Relaxed surfaces of AuCd3 (Pm-3m)

Miller indices refer to the conventional cell with roughly a = 4.3 Å. A slab's termination, or an adsorbate's site, needn't be the most stable one. Unless it was free, the lattice is the bulk crystal's, which may come from another functional.

A (100) slab (8 Au and 24 Cd atoms), relaxed in r2SCAN:
32
Lattice="4.2894 0 0 0 8.5787 0 0 0 31.5374" pbc="T T F"
Cd 2.145 4.809 7.844
Cd 2.145 8.334 7.846
Cd 0 6.572 7.925
Cd 2.145 2.283 9.16
Au 0 0.38 9.541
Au 0 4.184 9.539
Cd 0 6.571 11.183
Cd 2.145 0.093 11.481
Cd 2.145 4.474 11.479
Cd 0 2.283 11.649
Cd 2.145 6.573 13.507
Au 0 0.131 13.678
Cd 2.145 2.285 13.66
Au 0 4.438 13.679
Cd 0 6.574 15.698
Cd 2.145 0.139 15.768
Cd 0 2.284 15.84
Cd 2.145 4.429 15.769
Au 0 0.148 17.859
Au 0 4.42 17.859
Cd 2.145 6.574 17.878
Cd 2.145 2.283 18.03
Cd 0 6.573 19.889
Cd 2.145 0.184 20.058
Cd 2.145 4.382 20.056
Cd 0 2.282 20.355
Au 0 4.669 21.996
Au 0 8.474 21.998
Cd 2.145 6.572 22.378
Cd 0 2.283 23.612
Cd 2.145 0.519 23.693
Cd 2.145 4.045 23.692

A (100) slab (4 Au and 12 Cd atoms), relaxed in r2SCAN with the first 8 atoms held:
16
Lattice="4.2894 0 0 0 4.2894 0 0 0 29.3927" pbc="T T F"
Au 0 0 11.479
Cd 2.145 2.145 11.479
Cd 2.145 0 13.624
Cd 0 2.145 13.624
Au 0 0 15.769
Cd 2.145 2.145 15.769
Cd 2.145 0 17.913
Cd 0 2.145 17.913
Cd 2.145 2.145 6.991
Au 0 0 7.399
Cd 2.145 0 9.343
Cd 0 2.145 9.343
Au 0 0 20.036
Cd 2.145 2.145 20.074
Cd 2.145 0 22.259
Cd 0 2.145 22.259

A (111) slab (6 Au and 18 Cd atoms), relaxed in r2SCAN:
24
Lattice="6.0661 0 0 3.033 5.2534 0 0 0 26.7623" pbc="T T F"
Cd 4.573 2.64 6.947
Cd 7.559 2.64 6.947
Cd 6.066 5.226 6.947
Au 0 0 7.256
Cd 1.542 0.89 9.566
Cd 4.524 0.89 9.566
Cd 3.033 3.473 9.566
Au 6.066 3.502 9.692
Cd 6.066 1.744 12.115
Au 3.033 1.751 12.119
Cd 4.544 4.381 12.115
Cd 7.588 4.381 12.115
Au 0 0 14.643
Cd 3.033 0.007 14.647
Cd 1.522 2.623 14.647
Cd 4.544 2.623 14.647
Au 6.066 3.502 17.07
Cd 1.491 0.861 17.197
Cd 4.575 0.861 17.197
Cd 3.033 3.531 17.197
Au 3.033 1.751 19.506
Cd 6.066 1.779 19.816
Cd 4.573 4.364 19.816
Cd 7.559 4.364 19.816

A (211) slab (7 Au and 21 Cd atoms), relaxed in r2SCAN:
28
Lattice="6.0661 0 0 0 7.4294 0 0 0 26.6378" pbc="T T F"
Cd 3.141 3.565 7.789
Cd 1.549 1.084 7.856
Cd 4.733 1.082 7.856
Au 0.106 3.45 8.255
Cd 1.536 5.756 8.931
Cd 4.745 5.756 8.935
Au 3.139 0.329 10.053
Cd 1.608 2.679 10.667
Cd 4.67 2.679 10.668
Au 0.106 5.049 11.617
Cd 3.139 5.061 11.553
Cd 1.562 0.053 12.379
Cd 4.715 0.052 12.38
Cd 0.106 2.476 13.319
Au 3.139 2.476 13.319
Cd 1.562 4.9 14.259
Cd 4.715 4.9 14.258
Au 0.106 7.334 15.021
Cd 3.139 7.321 15.085
Cd 1.608 2.274 15.97
Cd 4.67 2.274 15.97
Au 3.139 4.624 16.585
Cd 1.536 6.626 17.707
Cd 4.745 6.626 17.703
Au 0.106 1.503 18.383
Cd 3.141 1.388 18.849
Cd 1.549 3.869 18.782
Cd 4.733 3.871 18.782

A (210) slab (14 Au and 42 Cd atoms), relaxed in r2SCAN:
56
Lattice="8.5787 0 0 0 9.5913 0 0 0 27.8078" pbc="T T F"
Cd 2.069 8.221 7.568
Cd 6.358 5.004 7.666
Cd 0.578 3.897 8.007
Cd 3.562 3.896 8.007
Cd 2.069 1.446 8.219
Cd 6.358 2.213 8.35
Au 4.155 6.553 8.372
Au 8.561 6.554 8.369
Cd 4.624 9.299 8.587
Cd 8.091 9.3 8.583
Cd 6.359 7.095 10.044
Au 4.184 2.074 10.2
Au 8.531 2.075 10.198
Cd 2.068 6.867 10.273
Cd 4.256 4.934 10.888
Cd 8.459 4.933 10.886
Cd 2.067 0.102 10.958
Cd 6.36 0.197 11.074
Cd 2.068 3.056 11.853
Cd 6.358 3.056 11.87
Au 4.242 7.813 12
Au 8.475 7.813 12.002
Cd 6.359 5.806 12.893
Cd 4.181 1.041 12.985
Cd 8.535 1.041 12.987
Cd 2.067 5.72 13.009
Au 4.213 3.837 13.903
Au 8.503 3.836 13.905
Cd 2.069 8.608 13.866
Cd 6.358 8.656 13.941
Cd 6.357 1.953 14.799
Cd 4.246 6.632 14.821
Cd 8.47 6.632 14.823
Cd 2.07 1.867 14.914
Au 4.185 9.451 15.806
Au 8.531 9.451 15.807
Cd 2.069 4.617 15.938
Cd 6.357 4.617 15.955
Cd 2.07 7.476 16.734
Cd 4.17 2.74 16.922
Cd 8.545 2.739 16.92
Cd 6.356 7.572 16.85
Cd 6.357 0.806 17.535
Au 4.242 5.598 17.609
Au 8.474 5.599 17.608
Cd 2.07 0.578 17.764
Cd 0.335 7.966 19.221
Cd 3.801 7.965 19.225
Au 4.272 1.119 19.439
Au 8.444 1.12 19.436
Cd 2.068 5.46 19.458
Cd 6.358 6.227 19.589
Cd 4.867 3.776 19.801
Cd 7.852 3.777 19.801
Cd 2.069 2.669 20.142
Cd 6.358 9.044 20.24
